Relaxed structures from a DFT study of O3 adsorbed on amorphous Al2O3 with 7.2 OH per nm²

They can include metastable forms and reference structures, such as a clean host or a free molecule. Learned potentials proposed many of the starting structures, and made any amorphous part.

A slab (Al36H14O64), relaxed in r2SCAN+rVV10 with the first 52 atoms held:
114
Lattice="10.3634 0 0 -0.0736 10.699 0 0 0 29" pbc="T T F"
H 0.559 4.656 5
H 9.607 0.713 5.199
H 5.632 10.403 5.731
O 0.467 5.129 5.829
O 9.748 10.666 5.761
H 9.216 6.821 6.071
O 5.081 10.394 6.52
H 5.85 3.325 6.611
H 1.074 0.032 6.696
O 8.667 6.339 6.703
O 9.895 2.857 6.856
O 7.309 9.059 6.923
O 7.394 1.112 7.008
O 5.21 2.731 7.013
O 2.407 3.369 7.13
Al 9.449 4.684 7.081
Al 1.776 5.05 7.104
O 2.843 6.349 7.106
Al 8.641 10.293 7.097
O 1.708 0.529 7.281
Al 1.059 2.227 7.485
Al 5.694 1.061 7.626
O 7.882 4.029 7.639
O 9.609 8.793 7.656
Al 8.473 2.212 7.85
Al 5.698 9.097 7.78
Al 8.071 7.673 7.858
O 3.776 9.044 8.201
Al 3.864 3.176 8.336
O 0.419 4.942 8.326
O 9.387 0.712 8.424
Al 3.141 7.388 8.432
O 4.031 1.361 8.509
O 6.329 7.542 8.528
Al 2.936 10.63 8.5
O 5.972 10.427 8.972
Al 6.879 4.149 9.114
O 0.801 2.328 9.245
O 5.134 4.168 9.174
Al 10.305 8.272 9.16
O 1.593 7.613 9.329
O 9.011 7.104 9.36
O 7.605 2.534 9.503
O 2.728 4.054 9.619
Al 0.226 0.58 9.739
O 4.096 6.629 9.674
Al 0.954 4.024 9.782
O 1.936 10.629 9.955
O 7.274 5.504 10.122
Al 5.875 6.843 10.183
O 9.971 9.604 10.252
Al 4.009 4.947 10.604
Al 5.884 10.116 10.636
Al 8.896 5.938 10.705
O 10.058 4.545 10.959
Al 8.014 1.819 11.09
Al 1.984 7.264 11.082
O 9.742 1.326 11.226
O 6.378 8.45 11.192
O 4.385 10.538 11.483
O 6.875 0.559 11.573
O 2.477 5.648 11.57
O 5.233 5.973 11.623
O 0.259 7.408 11.651
Al 2.553 10.395 11.681
O 4.505 3.571 11.776
Al 10.099 9.112 11.893
O 2.731 8.533 12.056
O 7.622 3.118 12.186
O 2.308 1.423 12.324
O 8.614 5.927 12.515
O 0.878 10.219 12.521
Al 0.407 1.196 12.73
Al 3.488 2.584 12.841
Al 6.004 3.338 12.785
Al 9.683 4.37 12.816
Al 7.07 8.509 12.875
Al 5.369 0.241 13.013
O 8.823 8.614 12.968
Al 2.27 5.356 13.314
Al 5.124 6.151 13.327
O 0.298 2.913 13.361
O 5.069 1.908 13.497
O 0.553 5.525 13.545
Al 9.957 7.047 13.478
H 1.251 3.248 13.674
O 2.614 3.737 13.802
O 6.488 7.149 13.804
O 6.638 10.002 13.772
O 6.039 4.72 13.92
O 3.484 6.579 13.881
Al 2.841 8.346 13.93
O 3.951 9.939 13.881
O 9.427 0.903 13.973
Al 7.637 5.63 14.092
O 0.973 8.064 14.18
O 8.655 4.142 14.342
Al 8.032 10.657 14.675
H 3.966 10.059 14.845
Al 9.166 2.52 14.864
O 8.842 6.739 14.949
H 0.738 8.666 14.906
O 1.953 0.575 15.225
O 7.599 1.578 15.346
H 8.545 7.58 15.355
O 3.034 8.645 15.693
O 8.385 9.405 15.822
H 6.953 1.813 16.012
O 10.079 2.495 16.323
H 2.73 7.979 16.309
O 1.445 0.332 16.354
O 0.717 9.951 16.45
H 0.262 3.24 16.567
H 8.907 9.609 16.6

A slab (Al36H14O64), relaxed in r2SCAN+rVV10 with the first 52 atoms held:
114
Lattice="10.3634 0 0 -0.0736 10.699 0 0 0 29" pbc="T T F"
H 0.559 4.656 5
H 9.607 0.713 5.199
H 5.632 10.403 5.731
O 0.467 5.129 5.829
O 9.748 10.666 5.761
H 9.216 6.821 6.071
O 5.081 10.394 6.52
H 5.85 3.325 6.611
H 1.074 0.032 6.696
O 8.667 6.339 6.703
O 9.895 2.857 6.856
O 7.309 9.059 6.923
O 7.394 1.112 7.008
O 5.21 2.731 7.013
O 2.407 3.369 7.13
Al 9.449 4.684 7.081
Al 1.776 5.05 7.104
O 2.843 6.349 7.106
Al 8.641 10.293 7.097
O 1.708 0.529 7.281
Al 1.059 2.227 7.485
Al 5.694 1.061 7.626
O 7.882 4.029 7.639
O 9.609 8.793 7.656
Al 8.473 2.212 7.85
Al 5.698 9.097 7.78
Al 8.071 7.673 7.858
O 3.776 9.044 8.201
Al 3.864 3.176 8.336
O 0.419 4.942 8.326
O 9.387 0.712 8.424
Al 3.141 7.388 8.432
O 4.031 1.361 8.509
O 6.329 7.542 8.528
Al 2.936 10.63 8.5
O 5.972 10.427 8.972
Al 6.879 4.149 9.114
O 0.801 2.328 9.245
O 5.134 4.168 9.174
Al 10.305 8.272 9.16
O 1.593 7.613 9.329
O 9.011 7.104 9.36
O 7.605 2.534 9.503
O 2.728 4.054 9.619
Al 0.226 0.58 9.739
O 4.096 6.629 9.674
Al 0.954 4.024 9.782
O 1.936 10.629 9.955
O 7.274 5.504 10.122
Al 5.875 6.843 10.183
O 9.971 9.604 10.252
Al 4.009 4.947 10.604
Al 5.893 10.121 10.644
Al 8.888 5.942 10.72
O 10.048 4.547 10.953
Al 8.027 1.814 11.084
Al 1.985 7.266 11.081
O 9.753 1.327 11.211
O 6.37 8.443 11.198
O 4.392 10.533 11.502
O 6.898 0.556 11.571
O 2.479 5.65 11.565
O 5.229 5.976 11.62
O 0.262 7.423 11.657
Al 2.554 10.394 11.686
O 4.523 3.56 11.753
Al 10.092 9.127 11.898
O 2.739 8.531 12.054
O 7.666 3.119 12.188
O 2.31 1.428 12.321
O 8.598 5.931 12.536
O 0.884 10.223 12.53
Al 0.405 1.203 12.711
Al 3.5 2.588 12.823
Al 6.027 3.322 12.76
Al 9.63 4.358 12.814
Al 7.063 8.489 12.882
Al 5.339 0.226 13.05
O 8.81 8.632 12.958
Al 2.263 5.35 13.307
Al 5.137 6.138 13.328
O 0.288 2.909 13.359
Al 9.962 7.026 13.44
O 5.078 1.909 13.488
O 0.543 5.495 13.523
H 1.233 3.254 13.653
O 2.623 3.733 13.79
O 6.482 7.146 13.842
O 6.616 9.984 13.784
O 9.409 0.908 13.927
O 6.04 4.701 13.874
O 3.497 6.56 13.873
Al 2.851 8.325 13.924
O 3.878 9.985 13.908
O 1 8.031 14.153
Al 7.626 5.635 14.25
O 8.657 4.134 14.37
Al 8.046 10.641 14.644
Al 9.176 2.502 14.857
O 8.925 6.789 14.941
H 3.881 10.04 14.882
H 0.885 8.257 15.085
O 7.611 1.553 15.349
H 8.647 7.641 15.341
O 2.996 8.589 15.691
O 8.477 9.422 15.805
H 6.974 1.763 16.031
O 6.887 5.464 16.174
O 10.061 2.484 16.333
H 3.182 7.844 16.261
H 0.403 3.109 16.492
H 9.025 9.681 16.548
O 7.844 5.118 16.999
O 7.492 4.861 18.156

A slab (Al36H14O64), relaxed in r2SCAN+rVV10 with the first 52 atoms held:
114
Lattice="10.3634 0 0 -0.0736 10.699 0 0 0 29" pbc="T T F"
H 0.559 4.656 5
H 9.607 0.713 5.199
H 5.632 10.403 5.731
O 0.467 5.129 5.829
O 9.748 10.666 5.761
H 9.216 6.821 6.071
O 5.081 10.394 6.52
H 5.85 3.325 6.611
H 1.074 0.032 6.696
O 8.667 6.339 6.703
O 9.895 2.857 6.856
O 7.309 9.059 6.923
O 7.394 1.112 7.008
O 5.21 2.731 7.013
O 2.407 3.369 7.13
Al 9.449 4.684 7.081
Al 1.776 5.05 7.104
O 2.843 6.349 7.106
Al 8.641 10.293 7.097
O 1.708 0.529 7.281
Al 1.059 2.227 7.485
Al 5.694 1.061 7.626
O 7.882 4.029 7.639
O 9.609 8.793 7.656
Al 8.473 2.212 7.85
Al 5.698 9.097 7.78
Al 8.071 7.673 7.858
O 3.776 9.044 8.201
Al 3.864 3.176 8.336
O 0.419 4.942 8.326
O 9.387 0.712 8.424
Al 3.141 7.388 8.432
O 4.031 1.361 8.509
O 6.329 7.542 8.528
Al 2.936 10.63 8.5
O 5.972 10.427 8.972
Al 6.879 4.149 9.114
O 0.801 2.328 9.245
O 5.134 4.168 9.174
Al 10.305 8.272 9.16
O 1.593 7.613 9.329
O 9.011 7.104 9.36
O 7.605 2.534 9.503
O 2.728 4.054 9.619
Al 0.226 0.58 9.739
O 4.096 6.629 9.674
Al 0.954 4.024 9.782
O 1.936 10.629 9.955
O 7.274 5.504 10.122
Al 5.875 6.843 10.183
O 9.971 9.604 10.252
Al 4.009 4.947 10.604
Al 5.893 10.122 10.644
Al 8.888 5.943 10.72
O 10.046 4.547 10.951
Al 8.029 1.815 11.084
Al 1.984 7.266 11.082
O 9.752 1.326 11.21
O 6.369 8.444 11.199
O 4.391 10.53 11.502
O 6.893 0.561 11.572
O 2.478 5.65 11.564
O 5.229 5.978 11.618
O 0.259 7.419 11.654
Al 2.553 10.394 11.687
O 4.525 3.558 11.751
Al 10.092 9.125 11.898
O 2.736 8.53 12.057
O 7.672 3.124 12.19
O 2.31 1.426 12.323
O 8.595 5.926 12.538
O 0.881 10.222 12.531
Al 0.401 1.202 12.713
Al 3.499 2.588 12.823
Al 6.027 3.32 12.759
Al 9.626 4.354 12.811
Al 7.061 8.489 12.883
Al 5.339 0.226 13.048
O 8.809 8.628 12.956
O 0.285 2.911 13.347
Al 2.261 5.348 13.306
Al 5.134 6.141 13.325
Al 9.958 7.022 13.439
O 5.079 1.909 13.487
O 0.541 5.493 13.522
H 1.225 3.252 13.651
O 2.626 3.734 13.789
O 6.477 7.15 13.847
O 6.615 9.986 13.785
O 9.402 0.909 13.924
O 6.037 4.705 13.867
O 3.493 6.559 13.872
Al 2.85 8.326 13.928
O 3.878 9.986 13.91
O 0.993 8.033 14.152
Al 7.626 5.632 14.254
O 8.65 4.126 14.377
Al 8.042 10.645 14.648
Al 9.181 2.497 14.873
O 8.918 6.793 14.939
H 3.881 10.06 14.881
H 0.836 8.334 15.055
H 8.654 7.653 15.331
O 7.618 1.55 15.367
O 3.02 8.594 15.688
O 8.479 9.418 15.802
H 7.001 1.774 16.063
O 6.915 5.356 16.159
O 10.136 2.44 16.298
H 3 7.849 16.286
H 0.366 3.151 16.528
H 8.999 9.686 16.562
O 6.817 6.469 16.841
O 6.322 6.373 17.971

A slab (Al36H14O64), relaxed in r2SCAN+rVV10 with the first 52 atoms held:
114
Lattice="10.3634 0 0 -0.0736 10.699 0 0 0 29" pbc="T T F"
H 0.559 4.656 5
H 9.607 0.713 5.199
H 5.632 10.403 5.731
O 0.467 5.129 5.829
O 9.748 10.666 5.761
H 9.216 6.821 6.071
O 5.081 10.394 6.52
H 5.85 3.325 6.611
H 1.074 0.032 6.696
O 8.667 6.339 6.703
O 9.895 2.857 6.856
O 7.309 9.059 6.923
O 7.394 1.112 7.008
O 5.21 2.731 7.013
O 2.407 3.369 7.13
Al 9.449 4.684 7.081
Al 1.776 5.05 7.104
O 2.843 6.349 7.106
Al 8.641 10.293 7.097
O 1.708 0.529 7.281
Al 1.059 2.227 7.485
Al 5.694 1.061 7.626
O 7.882 4.029 7.639
O 9.609 8.793 7.656
Al 8.473 2.212 7.85
Al 5.698 9.097 7.78
Al 8.071 7.673 7.858
O 3.776 9.044 8.201
Al 3.864 3.176 8.336
O 0.419 4.942 8.326
O 9.387 0.712 8.424
Al 3.141 7.388 8.432
O 4.031 1.361 8.509
O 6.329 7.542 8.528
Al 2.936 10.63 8.5
O 5.972 10.427 8.972
Al 6.879 4.149 9.114
O 0.801 2.328 9.245
O 5.134 4.168 9.174
Al 10.305 8.272 9.16
O 1.593 7.613 9.329
O 9.011 7.104 9.36
O 7.605 2.534 9.503
O 2.728 4.054 9.619
Al 0.226 0.58 9.739
O 4.096 6.629 9.674
Al 0.954 4.024 9.782
O 1.936 10.629 9.955
O 7.274 5.504 10.122
Al 5.875 6.843 10.183
O 9.971 9.604 10.252
Al 4.009 4.947 10.604
Al 5.883 10.12 10.639
Al 8.894 5.937 10.701
O 10.054 4.546 10.953
Al 8.024 1.815 11.094
Al 1.984 7.265 11.082
O 9.755 1.326 11.222
O 6.373 8.451 11.193
O 4.385 10.536 11.492
O 6.879 0.556 11.58
O 2.475 5.648 11.569
O 5.231 5.975 11.623
O 0.259 7.411 11.653
Al 2.55 10.397 11.677
O 4.512 3.571 11.768
Al 10.094 9.116 11.895
O 2.725 8.535 12.061
O 7.632 3.127 12.179
O 2.315 1.422 12.314
O 8.606 5.925 12.512
O 0.876 10.216 12.534
Al 0.41 1.196 12.75
Al 3.494 2.584 12.826
Al 6.009 3.338 12.779
Al 9.664 4.359 12.806
Al 7.063 8.506 12.874
Al 5.367 0.237 13.025
O 8.815 8.608 12.961
Al 2.263 5.349 13.31
Al 5.118 6.148 13.327
O 0.293 2.917 13.35
O 5.074 1.91 13.491
O 0.544 5.513 13.536
Al 9.949 7.035 13.463
H 1.234 3.251 13.662
O 2.622 3.733 13.798
O 6.482 7.148 13.808
O 6.631 9.991 13.791
O 9.336 0.943 13.892
O 6.035 4.719 13.916
O 3.477 6.573 13.879
Al 2.836 8.338 13.93
O 3.955 9.939 13.901
Al 7.629 5.631 14.093
O 0.964 8.05 14.177
O 8.64 4.139 14.342
Al 8.035 10.655 14.668
Al 9.137 2.513 14.85
O 8.845 6.732 14.944
H 0.726 8.581 14.948
H 4.032 9.957 14.872
O 1.33 0.684 15.119
O 7.605 1.551 15.407
H 8.573 7.575 15.359
O 2.473 1.103 15.496
O 3.02 8.664 15.677
O 8.546 9.421 15.779
H 7.011 1.756 16.129
O 10.097 2.501 16.288
H 2.773 8.02 16.339
H 0.293 3.251 16.492
O 2.851 0.771 16.647
H 9.004 9.683 16.579
